Relaxed structures: SrSn0.75Ti0.25O3/SrZr0.25Ti0.75O3 on KNbO3(001)

Each layer is strained to the substrate's lattice, and an alloy is one ordered cell. In a superlattice, the layers' middles were held while the interfaces relaxed.

A superlattice of the two layers (O72Sn8Sr24Ti13Zr3), relaxed in r2SCAN:
120
Lattice="5.652 0 0 0 5.652 0 0.0358 -0.1749 47.8087" pbc="T T T"
Ti 2.811 2.81 0.029
Sn 5.651 5.639 0.005
O 4.095 1.33 0.19
O 4.308 4.09 0.198
O 0.302 0.021 2.007
O 2.58 2.832 2.006
Sr 5.641 2.756 1.997
Sr 2.845 5.568 1.995
O 4.118 1.344 3.792
O 4.287 4.108 3.785
Sn 5.648 -0.012 4.01
Ti 2.829 2.814 3.993
O 1.356 1.52 4.203
O 1.531 4.276 4.195
Sr 2.805 0.08 5.967
O 3.109 2.766 5.968
Sr 0.015 2.894 5.968
O 5.339 5.573 6.022
O 1.177 1.619 7.811
O 1.664 4.444 7.824
Sn 2.833 2.789 8.052
Sn 0.007 5.615 8.052
O 4.002 1.133 8.28
O 4.489 3.958 8.294
O 0.331 0.005 10.072
Sr 5.653 2.685 10.12
O 2.55 2.812 10.121
Sr 2.855 5.501 10.118
O 4.14 1.312 11.869
O 4.294 4.074 11.864
Ti 2.836 2.77 12.078
Sn 0.01 5.596 12.078
O 1.379 1.466 12.293
O 1.533 4.228 12.287
Sr 2.817 0.039 14.039
O 3.123 2.728 14.035
Sr 0.02 2.855 14.036
O 5.341 5.535 14.085
O 1.184 1.58 15.86
O 1.671 4.406 15.875
Sn 2.84 2.749 16.107
Sn 0.014 5.576 16.101
O 4.01 1.093 16.335
O 4.497 3.919 16.348
O 0.342 -0.033 18.118
Sr 5.659 2.642 18.174
O 2.555 2.772 18.175
Sr 2.866 5.458 18.175
O 4.146 1.272 19.931
O 4.307 4.024 19.921
Ti 2.843 2.726 20.141
Sn 0.022 5.55 20.114
O 1.393 1.425 20.35
O 1.549 4.187 20.343
Sr 2.833 -0.014 22.119
O 3.1 2.704 22.126
Sr 0.035 2.79 22.115
O 5.388 5.518 22.102
O 1.313 1.524 23.948
O 1.658 4.264 23.958
Ti 2.865 2.734 24.106
Zr 0.02 5.559 24.133
O 4.038 1.174 24.294
O 4.397 3.907 24.304
O 2.639 2.731 26.122
Sr 0.028 2.687 26.177
Sr 2.847 5.503 26.173
O 0.249 5.555 26.17
O 4.271 1.305 27.935
O 4.25 4.132 27.933
Ti 2.838 2.699 28.061
Ti 0.021 5.524 28.071
O 1.451 1.282 28.204
O 1.417 4.103 28.203
Sr 2.857 -0.088 29.979
O 3.03 2.689 30.022
Sr 5.663 2.727 29.977
O 5.475 5.515 29.968
O 1.277 1.535 31.887
O 1.692 4.272 31.894
Ti 2.851 2.695 32.015
Zr 0.025 5.521 32.015
O 4.011 1.119 32.135
O 4.426 3.856 32.143
O 2.68 2.701 34.01
O 0.215 -0.123 34.063
Sr 0.037 2.667 34.059
Sr 2.845 5.485 34.057
O 4.288 1.295 35.846
O 4.244 4.117 35.842
Ti 2.854 2.684 35.963
Ti 0.028 5.51 35.963
O 1.464 1.252 36.084
O 1.42 4.074 36.081
Sr 2.863 -0.116 37.87
O 3.028 2.668 37.917
Sr 5.671 2.702 37.868
O 5.493 5.492 37.864
O 1.282 1.51 39.792
O 1.696 4.248 39.801
Ti 2.853 2.671 39.927
Zr 0.03 5.496 39.922
O 4.019 1.097 40.048
O 4.43 3.834 40.056
O 2.677 2.675 41.923
O 0.229 -0.15 41.986
Sr 0.041 2.638 41.974
Sr 2.854 5.454 41.971
O 4.285 1.257 43.754
O 4.263 4.077 43.751
Ti 2.874 2.653 43.891
Ti 0.038 5.48 43.89
O 1.461 1.23 44.023
O 1.435 4.058 44.019
Sr 2.855 -0.153 45.801
O 3.07 2.642 45.835
Sr 0.035 2.673 45.801
O 5.454 5.464 45.804
O 1.372 1.374 47.636
O 1.59 4.129 47.642
